Relaxed point defects in BeTiAs2O8 (I-4)

Each is one defect in a periodic cell, named by the atoms that it adds and removes. Nearby atoms may have rearranged, and its site needn't be the most stable one. Unless it was free, the lattice is the bulk crystal's, which may come from another functional.

One O vacancy (As16Be8O63Ti8), relaxed in HSE06:
95
Lattice="-7.1769 -7.1769 0 0 -14.3539 0 0 0 15.1755" pbc="T T T"
Ti -3.487 -17.798 -0.001
Be -6.961 -7.325 0.197
O -6.03 -6.134 0.446
O -5.908 -13.81 0.866
O -2.07 -10.329 0.936
O -1.21 -7.703 0.907
O -1.993 -2.969 0.913
O -4.964 -11.217 1.051
O -4.827 -18.212 1.151
O -0.955 -14.778 1.154
As -5.617 -19.592 1.777
As -5.635 -12.554 1.884
As -1.467 -9.017 1.856
As -1.417 -1.774 1.993
O -4.343 -6.065 2.553
O -6.821 -19.247 2.828
O -2.848 -15.69 2.809
O -4.272 -13.047 2.823
O -0.238 -9.473 2.845
O -2.856 -8.614 2.798
O -6.867 -12.107 2.874
O -0.237 -2.317 2.986
Ti -3.63 -7.271 3.692
Be -7.142 -17.949 3.78
Ti -3.588 -14.367 3.809
Be -7.153 -10.849 3.862
O -5.838 -17.686 4.718
O -1.285 -11.089 4.673
O -4.962 -7.975 4.659
O -2.391 -6.469 4.701
O -1.32 -3.943 4.738
O -4.926 -15.084 4.766
O -2.257 -13.673 4.784
O -5.86 -10.586 4.813
As -5.364 -16.461 5.703
As -1.762 -12.289 5.685
As -5.356 -9.297 5.694
As -1.855 -5.168 5.69
O -0.429 -12.948 6.546
O -0.558 -5.908 6.534
O -6.686 -15.847 6.61
O -4.033 -9.498 6.643
O -6.649 -8.607 6.589
O -4.073 -16.724 6.676
O -3.015 -11.99 6.694
O -3.087 -4.868 6.726
Be -3.569 -10.745 7.575
Ti -0.026 -7.253 7.607
Ti -7.145 -7.181 7.577
Be -3.587 -3.6 7.611
O -4.882 -11.26 8.368
O -4.843 -18.447 8.5
O -1.404 -14.833 8.546
O -2.35 -3.065 8.506
O -5.794 -13.848 8.556
O -2.384 -10.268 8.554
O -5.748 -6.69 8.595
O -1.373 -7.732 8.69
As -5.148 -12.5 9.41
As -2.11 -16.108 9.465
As -5.115 -5.365 9.501
As -2.097 -9.023 9.581
O -6.526 -12.013 10.323
O -6.479 -19.306 10.44
O -3.364 -15.573 10.369
O -3.927 -12.949 10.4
O -3.351 -8.474 10.488
O -3.868 -5.848 10.456
O -0.764 -2.189 10.452
O -0.804 -9.515 10.576
Be -3.605 -14.254 11.338
Be -3.619 -7.148 11.389
Ti -0.039 -3.55 11.36
Ti -7.145 -18.004 11.51
O -2.319 -13.95 12.213
O -5.734 -17.22 12.349
O -4.917 -14.573 12.275
O -4.951 -7.428 12.303
O -1.353 -4.286 12.337
O -5.893 -10.038 12.373
O -2.342 -6.871 12.371
O -1.052 -11.593 12.64
As -5.36 -15.815 13.247
As -5.364 -8.683 13.271
As -1.811 -5.631 13.301
As -1.683 -13.08 13.478
O -4.016 -16.406 14.177
O -6.638 -15.57 14.249
O -3.124 -12.154 14.164
O -4.069 -9.315 14.169
O -3.096 -4.9 14.201
O -6.63 -8.36 14.297
O -0.541 -5.91 14.297
Ti -3.554 -10.787 15.144
Be -7.162 -14.344 15.165
